Relaxed crystal structures

Nb7Fe6 (R-3m), relaxed in r2SCAN:
{"group": "R-3m", "cell": {"a": 4.952, "c": 27.548}, "sites": [["Nb", "3a", 0, 0, 0], ["Nb", "6c", 0, 0, 0.1672], ["Nb", "6c", 0, 0, 0.3496], ["Nb", "6c", 0, 0, 0.4534], ["Fe", "18h", 0.1644, 0.8356, 0.7445]]}

NbMn2 (P63/mmc), no spin, relaxed in r2SCAN:
{"group": "P6_3/mmc", "cell": {"a": 4.781, "c": 7.831}, "sites": [["Nb", "4f", "1/3", "2/3", 0.0617], ["Mn", "2a", 0, 0, 0], ["Mn", "6h", 0.8285, 0.657, 0.25]]}
